Relaxed point defects in InGa3O6 (Cm)

Each is one defect in a periodic cell, named by the atoms that it adds and removes. Nearby atoms may have rearranged, and its site needn't be the most stable one. Unless it was free, the lattice is the bulk crystal's, which may come from another functional.

N in place of one O atom (Ga27In9NO53, charge -1), loosely relaxed in r2SCAN:
90
Lattice="0 9.5225 0 7.5151 4.7613 -6.9113 -9.7076 0 -5.7578" pbc="T T T"
O -3.648 4.756 -10.931
O -3.672 7.931 -10.915
O -3.673 11.106 -10.915
N 0.173 4.759 -10.358
O 0.081 7.94 -10.363
O 0.082 11.101 -10.365
Ga 2.091 7.939 -9.865
Ga 2.093 11.105 -9.864
Ga 2.024 4.76 -9.787
Ga -3.687 3.171 -9.423
Ga -3.687 6.351 -9.422
Ga -3.698 9.523 -9.417
O -1.834 6.355 -9.1
O -1.83 9.521 -9.128
O -1.833 12.684 -9.1
Ga -0.905 4.758 -8.803
O 1.774 9.522 -8.793
O 1.882 6.392 -8.736
Ga -0.977 7.934 -8.741
Ga -0.972 11.105 -8.743
O 1.879 12.652 -8.737
Ga -6.703 3.177 -8.408
O -4.027 4.761 -8.403
Ga -6.703 6.339 -8.409
O -4.059 7.94 -8.391
Ga -6.708 9.519 -8.376
O -4.06 11.106 -8.39
O 5.542 6.333 -7.531
O 5.561 9.519 -7.516
O 5.543 12.706 -7.533
O -0.17 4.757 -7.12
In 7.063 4.759 -7.102
O -0.179 7.935 -7.116
In 7.031 7.929 -7.1
O -0.178 11.099 -7.117
In 7.031 11.112 -7.1
O -5.92 3.188 -6.789
O -5.918 6.329 -6.791
In 1.301 3.17 -6.714
In 1.303 6.346 -6.715
O -5.931 9.519 -6.745
In 1.304 9.519 -6.725
In -4.481 1.596 -6.314
In -4.463 4.76 -6.339
O 2.695 4.759 -6.345
In -4.481 7.923 -6.314
O 2.686 7.941 -6.331
O 2.685 11.099 -6.33
O -3.052 3.178 -5.985
O -3.051 6.343 -5.985
O -3.066 9.522 -5.981
O -8.791 1.614 -5.596
O -8.805 4.76 -5.568
O -8.792 7.907 -5.596
Ga 4.202 4.76 -5.395
Ga 4.171 7.934 -5.349
Ga 4.169 11.106 -5.347
Ga -1.575 3.165 -4.986
Ga -1.572 6.351 -4.992
Ga -1.581 9.521 -4.992
O 0.295 3.157 -4.783
O 0.298 6.35 -4.783
O 0.29 9.516 -4.786
Ga -7.348 1.546 -4.502
Ga -7.344 4.759 -4.543
Ga -7.348 7.973 -4.502
O -5.436 1.707 -4.402
O -5.47 4.756 -4.406
O -5.435 7.806 -4.403
O 4.074 3.181 -4.282
O 4.074 6.337 -4.282
O 4.062 9.52 -4.262
O -1.671 1.578 -3.888
O -1.652 4.758 -3.908
O -1.67 7.937 -3.892
Ga 0.285 1.585 -3.317
Ga 0.286 4.759 -3.321
Ga 0.285 7.932 -3.317
O 2.154 4.757 -3.065
O 2.166 7.93 -3.053
O 2.166 11.108 -3.053
O -3.534 3.192 -2.702
O -3.534 6.328 -2.7
O -3.59 9.52 -2.712
O -0.044 3.173 -2.265
Ga -2.696 4.759 -2.257
O -0.045 6.345 -2.265
Ga -2.767 7.938 -2.252
O -0.005 9.52 -2.261
Ga -2.772 1.582 -2.248

N in place of one O atom (Ga27In9NO53, charge +1), loosely relaxed in r2SCAN:
90
Lattice="0 9.5225 0 7.5151 4.7613 -6.9113 -9.7076 0 -5.7578" pbc="T T T"
Ga 0.121 12.713 -11.225
O -3.645 4.775 -10.916
O -3.623 7.918 -10.889
O -3.564 11.135 -10.936
O 0.126 7.932 -10.368
O -0.009 11.018 -10.388
Ga 2.089 5.142 -9.978
Ga 2.053 11.097 -9.975
Ga 2.001 8.076 -9.798
N 0.507 4.159 -9.559
Ga -3.691 3.103 -9.533
Ga -3.659 9.462 -9.478
Ga -3.704 6.272 -9.412
O -1.838 6.233 -9.035
O -1.83 9.452 -9.046
O -1.895 12.597 -8.967
Ga -0.909 7.837 -8.803
O 1.697 9.651 -8.766
O 1.172 12.567 -8.767
O 1.796 6.526 -8.739
Ga -0.919 11.037 -8.666
Ga -6.589 3.174 -8.558
Ga -1.038 4.656 -8.473
Ga -6.589 9.565 -8.537
O -4.168 11.047 -8.46
O -4.181 4.651 -8.416
Ga -6.662 6.358 -8.437
O -4.185 7.917 -8.41
O 5.526 6.395 -7.505
O 5.54 12.73 -7.512
O 5.43 9.669 -7.405
In 7.053 4.826 -7.088
O -0.179 7.891 -7.115
In 7.029 7.962 -7.053
In 7.128 11.194 -7.097
O -0.315 11.02 -6.919
O -6.025 3.019 -6.766
O -0.375 4.684 -6.759
O -5.91 6.318 -6.79
O -6.023 9.689 -6.759
In 1.302 6.348 -6.675
In 1.32 9.494 -6.698
In 1.249 3.136 -6.568
O 2.691 11.129 -6.461
O 2.661 4.723 -6.434
O 2.711 7.923 -6.376
In -4.17 11.097 -6.398
In -4.477 4.774 -6.316
In -4.493 7.897 -6.305
O -3.033 3.247 -5.956
O -3.06 6.341 -5.96
O -3.017 9.433 -5.988
Ga -6.928 1.623 -5.773
Ga 4.326 11.03 -5.696
O -8.717 1.608 -5.592
O -8.811 4.772 -5.631
Ga 4.19 4.731 -5.468
O -8.761 8.056 -5.455
Ga 4.205 7.898 -5.402
Ga -1.461 9.579 -5.078
Ga -1.5 3.286 -5.002
Ga -1.526 6.379 -5.016
O 0.349 6.385 -4.728
O 0.38 9.496 -4.744
O 0.355 3.154 -4.643
O -5.456 1.555 -4.548
Ga -7.422 4.693 -4.512
O 4.086 3.109 -4.448
O -5.494 4.763 -4.414
O -5.475 7.838 -4.399
O 4.113 9.546 -4.426
O 4.065 6.306 -4.347
O -1.683 1.621 -3.938
O -1.65 7.982 -3.92
O -1.648 4.835 -3.847
Ga 0.337 7.99 -3.332
Ga 0.275 1.641 -3.243
Ga 0.307 4.807 -3.232
O 2.196 4.75 -3.03
O 2.228 7.976 -3.04
O 2.16 11.131 -2.99
O -3.594 3.26 -2.677
O -3.63 6.445 -2.603
O -3.642 9.58 -2.6
Ga -2.728 1.668 -2.271
Ga -2.684 8.014 -2.296
O -0.089 9.556 -2.25
O -0.147 3.232 -2.202
Ga -2.757 4.845 -2.21
O 0.022 6.419 -2.225

N in place of one O atom (Ga27In9NO53, charge +3, atomic moments summing to 1.5 μB), loosely relaxed in r2SCAN:
90
Lattice="0 9.5225 0 7.5151 4.7613 -6.9113 -9.7076 0 -5.7578" pbc="T T T"
O -3.484 7.977 -10.868
O -3.583 11.114 -10.905
O 0.178 11.044 -10.767
O -3.547 4.784 -10.738
O 0.151 4.744 -10.504
O 0.123 7.889 -10.527
Ga 2.03 14.222 -10.125
Ga 2.053 7.928 -9.919
Ga 2.056 11.014 -9.946
Ga -3.548 9.597 -9.523
Ga -3.634 3.248 -9.381
Ga -3.597 6.429 -9.341
O -1.674 9.699 -9.162
O -1.696 6.409 -9.059
O -1.776 12.708 -9.083
O 3.553 14.09 -9.084
Ga -0.604 11.258 -8.956
Ga -0.874 4.768 -8.924
Ga -0.896 8.072 -8.881
O 1.461 9.498 -8.819
O 1.156 12.304 -8.773
O 1.684 6.357 -8.652
Ga -6.563 9.55 -8.463
Ga -6.62 3.269 -8.414
Ga -6.828 6.444 -8.387
O -3.851 8.054 -8.365
O -4.161 11.158 -8.436
O -4.039 4.84 -8.315
Ga 3.623 6.237 -8.122
O 5.571 9.385 -7.501
O 5.575 12.714 -7.431
O -0.262 4.618 -7.131
In 7.074 7.89 -7.15
O -0.303 8.204 -7.068
In 7.057 11.046 -7.097
O -0.57 11.131 -6.981
In 7.063 4.649 -6.855
In 1.617 3.268 -6.798
O 4.971 6.319 -6.836
O -5.971 3.261 -6.686
O -5.931 9.495 -6.725
In 1.596 9.53 -6.737
In 1.026 6.409 -6.602
O -6.135 6.549 -6.64
O 2.709 4.978 -6.411
O 2.714 7.829 -6.395
O 2.831 11.158 -6.4
In -4.404 1.633 -6.341
In -4.367 4.769 -6.281
In -4.279 8.026 -6.34
Ga -1.2 3.256 -6.08
Ga -1.207 9.583 -6.021
O -2.98 3.187 -5.938
O -3.056 6.375 -5.933
O -8.755 4.682 -5.756
O -2.987 9.621 -5.839
O -8.838 1.515 -5.669
O -8.753 7.908 -5.71
Ga 4.361 7.859 -5.511
Ga 4.276 4.975 -5.378
Ga 4.259 11.166 -5.277
Ga -7.042 7.646 -5.217
O 0.354 3.175 -4.96
Ga -7.238 4.646 -4.818
O 0.135 6.419 -4.768
O 0.283 9.692 -4.8
Ga -7.326 1.521 -4.686
Ga -1.805 6.344 -4.651
O -5.419 1.559 -4.394
O -5.345 4.681 -4.382
O -5.312 7.918 -4.385
O 4.12 9.48 -4.369
O 4.097 3.303 -4.341
O 4.119 6.46 -4.15
O -1.666 4.713 -3.796
O -1.709 7.942 -3.706
Ga 0.497 1.782 -3.631
Ga 0.196 7.876 -3.396
Ga 0.213 4.747 -3.245
O 2.136 4.808 -3.078
O 2.286 11.153 -3.102
O 2.035 8.075 -3.013
O -1.518 0.786 -2.614
O -3.629 6.25 -2.521
O -3.697 3 -2.373
O -0.004 3.083 -2.354
Ga -2.726 4.569 -2.254
O 0.033 6.353 -2.229
Ga -2.772 7.901 -2.159
N -0.417 9.836 -2.245

N in place of one O atom (Ga27In9NO53, atomic moments summing to 0.7 μB), loosely relaxed in r2SCAN:
90
Lattice="0 9.5225 0 7.5151 4.7613 -6.9113 -9.7076 0 -5.7578" pbc="T T T"
O -3.661 4.752 -10.92
O -3.666 7.931 -10.92
O -3.668 11.099 -10.918
O 0.09 4.757 -10.404
O 0.094 7.944 -10.4
O 0.096 11.099 -10.403
Ga 2.044 4.761 -9.815
Ga 2.068 7.93 -9.842
Ga 2.068 11.12 -9.842
Ga -3.674 9.516 -9.453
Ga -3.67 3.167 -9.442
Ga -3.667 6.34 -9.447
O -1.792 6.346 -9.167
O -1.797 12.683 -9.161
O -1.809 9.516 -9.123
Ga -0.957 4.751 -8.759
O 1.713 6.358 -8.777
Ga -0.945 7.929 -8.754
O 1.772 9.525 -8.795
Ga -0.941 11.101 -8.756
O 1.71 12.69 -8.775
Ga -6.688 3.173 -8.388
O -3.999 4.756 -8.398
Ga -6.683 6.335 -8.389
O -4.018 7.929 -8.406
Ga -6.702 9.515 -8.384
O -4.024 11.102 -8.402
O 5.556 6.336 -7.53
O 5.542 9.518 -7.515
O 5.556 12.701 -7.529
O -0.176 4.758 -7.132
In 7.036 4.758 -7.102
In 7.021 7.934 -7.101
O -0.184 7.959 -7.107
O -0.182 11.074 -7.109
In 7.021 11.106 -7.099
O -5.929 3.176 -6.744
In 1.279 3.171 -6.699
O -5.929 6.334 -6.743
In 1.281 6.346 -6.701
O -5.967 9.511 -6.735
In 1.341 9.519 -6.73
O 2.686 4.758 -6.351
O 2.709 7.92 -6.372
O 2.707 11.121 -6.37
In -4.475 1.595 -6.325
In -4.443 4.756 -6.327
In -4.469 7.915 -6.33
O -3.055 3.183 -5.957
O -3.052 6.329 -5.958
N -3.062 9.519 -5.943
O -8.804 1.59 -5.576
O -8.805 4.759 -5.578
O -8.804 7.928 -5.577
Ga 4.176 4.752 -5.37
Ga 4.169 7.925 -5.348
Ga 4.166 11.106 -5.345
Ga -1.445 9.516 -5.06
Ga -1.595 3.165 -4.932
Ga -1.589 6.348 -4.936
O 0.286 3.175 -4.771
O 0.29 6.337 -4.77
O 0.382 9.517 -4.767
Ga -7.333 1.586 -4.573
Ga -7.319 4.76 -4.593
Ga -7.325 7.932 -4.584
O -5.465 1.586 -4.38
O -5.451 4.755 -4.396
O -5.459 7.926 -4.382
O 4.08 3.174 -4.268
O 4.081 6.335 -4.272
O 4.068 9.516 -4.272
O -1.63 1.56 -3.879
O -1.668 4.758 -3.853
O -1.632 7.953 -3.881
Ga 0.312 1.59 -3.286
Ga 0.3 4.76 -3.296
Ga 0.313 7.927 -3.286
O 2.19 7.919 -3.056
O 2.189 11.112 -3.056
O 2.177 4.755 -3.045
O -3.564 3.159 -2.678
O -3.565 6.359 -2.675
O -3.594 9.519 -2.662
Ga -2.718 1.569 -2.266
Ga -2.716 7.947 -2.265
O -0.015 3.176 -2.246
Ga -2.754 4.759 -2.235
O -0.019 6.344 -2.245
O 0.013 9.52 -2.245

N in place of one O atom (Ga27In9NO53, charge +2, atomic moments summing to 0.8 μB), loosely relaxed in r2SCAN:
90
Lattice="0 9.5225 0 7.5151 4.7613 -6.9113 -9.7076 0 -5.7578" pbc="T T T"
Ga 0.013 6.315 -11.232
O -3.547 4.815 -11.012
O -3.685 7.922 -10.987
O -3.637 11.105 -10.687
O 0.017 4.688 -10.265
O 0.118 7.945 -10.288
O 0.078 11.103 -10.263
Ga 2.072 7.915 -9.781
Ga 2.075 11.124 -9.844
Ga -3.627 3.416 -9.713
Ga 2.015 4.749 -9.704
Ga -3.58 9.341 -9.659
Ga -3.665 6.356 -9.472
O -1.734 9.451 -9.374
O -1.763 6.333 -9.247
O -1.91 12.613 -9.051
O 1.899 9.53 -8.769
O 1.653 6.359 -8.713
Ga -0.982 7.899 -8.685
O 1.722 12.665 -8.736
Ga -1.095 4.709 -8.637
Ga -1.097 11.023 -8.603
Ga -6.677 6.331 -8.535
Ga -6.763 9.552 -8.451
O -3.861 4.796 -8.424
O -3.917 7.931 -8.438
O 5.495 9.557 -7.454
O 5.433 6.207 -7.445
O -2.953 10.405 -7.447
O 5.5 12.762 -7.45
In 7.009 7.933 -7.127
In 7.009 11.111 -7.095
O -5.796 3.201 -7.004
O -0.262 4.73 -7.042
O -0.264 8.018 -7.031
O -0.205 11.018 -7.022
O -5.896 6.367 -6.906
O -5.847 9.612 -6.894
In 1.272 3.171 -6.671
In 1.223 6.334 -6.651
In 1.397 9.526 -6.735
In -4.484 4.823 -6.358
O 2.664 4.769 -6.38
O 2.673 7.899 -6.365
In -4.551 7.954 -6.381
N -2.942 9.657 -6.325
O 2.719 11.141 -6.347
In -4.679 1.692 -6.139
O -3.109 6.422 -5.981
O -3.18 3.178 -5.89
Ga 4.37 4.909 -5.876
O -8.785 1.625 -5.564
O -8.853 4.765 -5.535
O -8.814 7.89 -5.514
Ga 4.125 7.94 -5.358
Ga 4.187 11.145 -5.349
Ga -1.346 9.562 -5.249
Ga -1.655 3.193 -4.935
Ga -1.67 6.395 -4.919
O 0.243 3.185 -4.756
O 0.451 9.524 -4.771
O 0.231 6.363 -4.749
O 4.176 3.247 -4.352
Ga -7.432 4.774 -4.434
O -5.538 4.762 -4.431
O 4.131 6.302 -4.385
Ga -7.381 7.891 -4.439
O -5.51 7.939 -4.413
O -5.589 1.541 -4.289
O 4.131 9.546 -4.248
O -1.676 1.521 -3.974
O -1.688 8.068 -3.988
O -1.735 4.783 -3.873
Ga 0.287 1.629 -3.375
Ga 0.287 7.96 -3.375
Ga 0.204 4.801 -3.293
O 2.172 7.934 -3.097
O 2.163 11.168 -3.109
O 2.072 4.787 -3.042
Ga 3.025 3.247 -2.816
O -3.551 3.131 -2.656
O -3.541 6.392 -2.704
O -3.618 9.52 -2.636
Ga -2.686 1.544 -2.293
O -0.2 3.16 -2.269
O -0.177 6.418 -2.263
Ga -2.687 7.97 -2.274
O -0.006 9.555 -2.296
Ga -2.808 4.771 -2.201
In -0.35 9.517 -0.265
